Relaxed structures: Im-3m Nb(110) on Im-3m K(110)

8 cells of Nb(110) on 3 of K(110), with [1-10] along [1-1-1]; the film is strained by −1.4% and −1.4% in the plane and +2.4% along its normal. The learned potential PET-MAD placed the film on the substrate, for up to three pairs of terminations. DFT then relaxed up to 6 Å on each side of the interface, with the rest of the substrate held and the rest of the film rigid, and the same atoms of each slab alone.

The interface (K12Nb40), relaxed in r2SCAN+rVV10:
52
Lattice="4.5934 0 0 0 12.9921 0 0 0 38.4" pbc="T T F"
K 1.532 2.164 7.297
K 0.001 6.495 7.297
K 3.063 10.825 7.297
K 0 0 11.041
K 3.062 4.331 11.041
K 1.531 8.661 11.041
K 1.59 2.158 14.616
K 0.062 6.454 14.617
K 2.99 10.803 14.731
K 0.392 0.168 18.491
K 2.911 4.413 18.494
K 0.708 8.663 18.51
Nb 2.781 1.162 21.767
Nb 0.482 2.726 21.764
Nb 2.776 4.37 21.847
Nb 0.489 6.023 21.764
Nb 2.793 7.583 21.769
Nb 0.485 9.27 21.842
Nb 2.784 10.87 21.751
Nb 0.487 12.464 21.836
Nb 0.485 1.131 24.116
Nb 2.78 2.743 24.127
Nb 0.484 4.372 24.11
Nb 2.784 6.002 24.127
Nb 0.488 7.615 24.119
Nb 2.784 9.248 24.11
Nb 0.486 10.869 24.14
Nb 2.782 12.49 24.108
Nb 2.782 1.125 26.469
Nb 0.486 2.749 26.469
Nb 2.782 4.373 26.469
Nb 0.486 5.997 26.469
Nb 2.782 7.622 26.469
Nb 0.486 9.246 26.469
Nb 2.782 10.87 26.469
Nb 0.486 12.494 26.469
Nb 0.485 1.124 28.86
Nb 2.782 2.748 28.86
Nb 0.485 4.372 28.86
Nb 2.782 5.997 28.86
Nb 0.485 7.62 28.86
Nb 2.782 9.245 28.86
Nb 0.485 10.869 28.86
Nb 2.782 12.493 28.86
Nb 2.781 1.121 31.128
Nb 0.484 2.745 31.128
Nb 2.781 4.369 31.128
Nb 0.484 5.993 31.128
Nb 2.781 7.617 31.128
Nb 0.484 9.241 31.128
Nb 2.781 10.865 31.128
Nb 0.484 12.489 31.128

The strained slab of Im-3m Nb(110) alone (Nb40), relaxed in r2SCAN+rVV10:
40
Lattice="4.5934 0 0 0 12.9921 0 0 0 22.4" pbc="T T F"
Nb 2.779 1.128 6.557
Nb 0.48 2.751 6.557
Nb 2.777 4.376 6.557
Nb 0.481 6 6.557
Nb 2.777 7.623 6.557
Nb 0.48 9.248 6.557
Nb 2.777 10.872 6.556
Nb 0.482 12.495 6.557
Nb 0.481 1.129 8.835
Nb 2.777 2.753 8.835
Nb 0.48 4.377 8.835
Nb 2.777 6.001 8.835
Nb 0.48 7.625 8.835
Nb 2.777 9.249 8.835
Nb 0.48 10.873 8.835
Nb 2.778 12.497 8.835
Nb 2.777 1.131 11.197
Nb 0.481 2.756 11.197
Nb 2.777 4.379 11.197
Nb 0.481 6.003 11.197
Nb 2.777 7.627 11.197
Nb 0.481 9.252 11.197
Nb 2.777 10.876 11.197
Nb 0.481 12.5 11.197
Nb 0.48 1.131 13.587
Nb 2.777 2.755 13.587
Nb 0.48 4.378 13.587
Nb 2.777 6.002 13.587
Nb 0.48 7.626 13.587
Nb 2.777 9.251 13.587
Nb 0.48 10.875 13.587
Nb 2.777 12.499 13.587
Nb 2.776 1.127 15.856
Nb 0.479 2.751 15.856
Nb 2.776 4.375 15.856
Nb 0.479 5.999 15.856
Nb 2.776 7.623 15.856
Nb 0.479 9.247 15.856
Nb 2.776 10.871 15.856
Nb 0.479 12.495 15.856
